Relaxed structures from a DFT study of interstitial Fe inside the layer in free-standing monolayer 1T-SnS2

They can include metastable forms and reference structures, such as a clean host or a free molecule. Learned potentials proposed many of the starting structures, and made any amorphous part.

A slab (FeS72Sn36, net moment 2 μB), relaxed in rev-vdW-DF2:
109
Lattice="22.0974 0 0 -11.0487 19.1369 0 0 0 19" pbc="T T F"
S 11.191 16.929 7.816
S 20.016 0.987 8.047
S 5.535 1.078 8.04
S 9.2 1.075 8.042
S 0.015 4.216 8.049
S 18.381 4.228 8.047
S 3.698 4.253 8.047
S -1.837 7.427 8.014
S 1.847 7.431 8.025
S 5.531 7.438 8.038
S 12.877 7.442 8.041
S 16.57 7.426 8.027
S -3.673 10.618 8.005
S 0.012 10.625 8.008
S 3.696 10.633 8.025
S 7.372 10.619 8.047
S 11.041 10.614 8.04
S 14.743 10.603 8.014
S 12.895 13.746 8.004
S -5.505 13.81 7.993
S -1.825 13.82 8.005
S 1.857 13.825 8.014
S 5.564 13.826 8.049
S -7.299 17.044 8.005
S -3.653 17.015 8.014
S 0.012 17.021 8.027
S 3.687 17.052 8.048
S 7.312 17.256 8.047
S 1.83 1.058 8.143
S 12.85 1.083 8.067
S 16.47 1.123 8.132
S 7.367 4.257 8.053
S 11.037 4.259 8.063
S 14.694 4.277 8.066
S 9.204 7.439 8.053
S 9.206 13.833 8.143
Fe 9.496 17.907 8.703
Sn -9.182 15.933 9.419
Sn 3.739 0.001 9.534
Sn 7.378 -0.002 9.516
Sn 11.025 0.004 9.532
Sn 20.239 3.145 9.506
Sn 1.877 3.215 9.549
Sn 5.537 3.195 9.543
Sn 9.2 3.195 9.546
Sn -0.003 6.367 9.503
Sn 3.69 6.385 9.52
Sn 7.365 6.379 9.539
Sn 11.041 6.383 9.546
Sn 14.716 6.398 9.532
Sn 18.418 6.366 9.503
Sn -5.512 9.557 9.498
Sn -1.833 9.56 9.491
Sn 1.845 9.567 9.501
Sn 5.522 9.56 9.52
Sn 9.209 9.555 9.543
Sn 12.898 9.559 9.516
Sn -7.345 12.739 9.479
Sn -3.668 12.749 9.481
Sn 7.361 12.714 9.55
Sn 11.076 12.709 9.534
Sn 0.011 12.755 9.491
Sn 3.692 12.767 9.503
Sn -5.498 15.939 9.479
Sn -1.825 15.943 9.498
Sn 1.855 15.951 9.504
Sn 5.554 15.984 9.507
Sn 14.656 0.027 9.579
Sn 12.862 3.206 9.567
Sn 16.512 3.241 9.578
Sn 18.224 0.11 9.726
Sn 0.188 0.074 9.882
Sn 9.238 15.747 9.882
S -7.362 14.882 10.94
S 3.71 2.125 11.035
S 7.367 2.12 11.021
S 11.02 2.127 11.035
S -1.836 5.295 10.983
S 1.848 5.335 11.013
S 5.522 5.324 11.02
S 9.197 5.322 11.03
S 12.875 5.34 11.035
S 16.556 5.366 11.027
S -3.67 8.5 10.982
S 0.002 8.5 10.982
S 3.679 8.507 11
S 7.358 8.504 11.02
S 11.055 8.507 11.021
S 14.738 8.518 11.004
S -5.508 11.692 10.972
S -1.832 11.689 10.972
S 1.847 11.696 10.982
S 5.512 11.679 11.013
S 9.222 11.672 11.035
S 12.921 11.674 11.002
S -3.672 14.871 10.972
S 0.011 14.876 10.982
S 3.703 14.89 10.983
S -5.491 18.057 11.002
S -1.85 18.062 11.004
S 1.789 18.063 11.028
S 0.01 2.214 11.119
S 14.673 2.16 11.075
S 18.354 2.239 11.099
S 7.295 14.831 11.119
S 11.185 14.816 11.101
S -9.08 17.99 11.101
S 5.397 18.07 11.1
S 9.017 18.183 11.184

A slab (FeS72Sn36, charge -2), relaxed in rev-vdW-DF2:
109
Lattice="22.0974 0 0 -11.0487 19.1369 0 0 0 19" pbc="T T F"
S 9.208 1.066 7.73
S 7.364 4.252 7.747
S 11.051 4.252 7.747
S -1.841 7.436 7.692
S 1.845 7.439 7.71
S 5.527 7.441 7.728
S 9.208 7.445 7.746
S 12.888 7.441 7.729
S 16.57 7.439 7.711
S -3.687 10.63 7.686
S 0.004 10.63 7.686
S 3.688 10.631 7.711
S 14.727 10.631 7.711
S -5.529 13.824 7.693
S -1.841 13.826 7.687
S 1.847 13.825 7.693
S -3.684 17.015 7.712
S 0.002 17.015 7.712
S 20.257 0.971 7.804
S 5.512 1.074 7.764
S 12.903 1.074 7.764
S 0.037 4.222 7.759
S 3.686 4.236 7.763
S 14.729 4.237 7.763
S 18.378 4.222 7.759
S 7.381 10.638 7.762
S 11.034 10.638 7.763
S 5.57 13.805 7.76
S 12.846 13.805 7.76
S -7.373 17.058 7.76
S 3.691 17.058 7.76
S 7.446 17.058 7.804
S 10.969 17.058 7.804
S 1.751 1.011 7.973
S 16.664 1.011 7.973
S 9.208 13.925 7.971
Fe 9.209 18.074 8.883
Sn 20.256 3.093 9.211
Sn 9.208 3.19 9.227
Sn -0.009 6.354 9.19
Sn 3.681 6.381 9.21
Sn 7.366 6.379 9.227
Sn 11.049 6.379 9.227
Sn 14.734 6.381 9.211
Sn 18.424 6.354 9.19
Sn -5.526 9.568 9.182
Sn -1.841 9.562 9.167
Sn 1.843 9.568 9.182
Sn 5.522 9.569 9.21
Sn 12.893 9.569 9.211
Sn -3.689 12.762 9.167
Sn 0.007 12.762 9.167
Sn 3.701 12.779 9.19
Sn 14.714 12.779 9.19
Sn -1.841 15.95 9.183
Sn -5.55 15.953 9.191
Sn 1.868 15.953 9.191
Sn 5.609 15.996 9.213
Sn 12.806 15.997 9.212
Sn -3.682 19.135 9.212
Sn 0 19.135 9.212
Sn 3.698 0.006 9.306
Sn 14.718 0.006 9.306
Sn 1.854 3.199 9.305
Sn 5.527 3.191 9.251
Sn 12.888 3.191 9.252
Sn 16.561 3.199 9.305
Sn 9.208 9.566 9.251
Sn 7.363 12.743 9.305
Sn 11.052 12.743 9.305
Sn 0.142 0.083 9.823
Sn 18.273 0.083 9.821
Sn 9.207 15.782 9.817
S -1.841 11.695 10.646
S 7.385 2.125 10.714
S 11.03 2.125 10.714
S -1.841 5.297 10.672
S 5.532 5.333 10.713
S 9.208 5.316 10.712
S 12.883 5.333 10.713
S 1.859 5.364 10.721
S 16.556 5.364 10.721
S -3.678 8.508 10.659
S -0.004 8.508 10.659
S 3.677 8.509 10.685
S 7.355 8.49 10.712
S 11.06 8.49 10.713
S 14.739 8.509 10.686
S -5.52 11.697 10.66
S 1.837 11.697 10.659
S 5.492 11.656 10.721
S 12.923 11.656 10.721
S -7.382 14.894 10.673
S -3.682 14.88 10.66
S 0 14.88 10.66
S 3.699 14.894 10.672
S -5.474 18.065 10.722
S -1.841 18.066 10.687
S 1.792 18.065 10.722
S 3.738 2.159 10.785
S 14.677 2.159 10.785
S 9.208 11.631 10.783
S 0.041 2.305 10.949
S 18.374 2.304 10.949
S 7.233 14.76 10.948
S 11.182 14.761 10.948
S 5.351 18.021 10.95
S -9.033 18.02 10.95
S 9.206 18.077 11.314
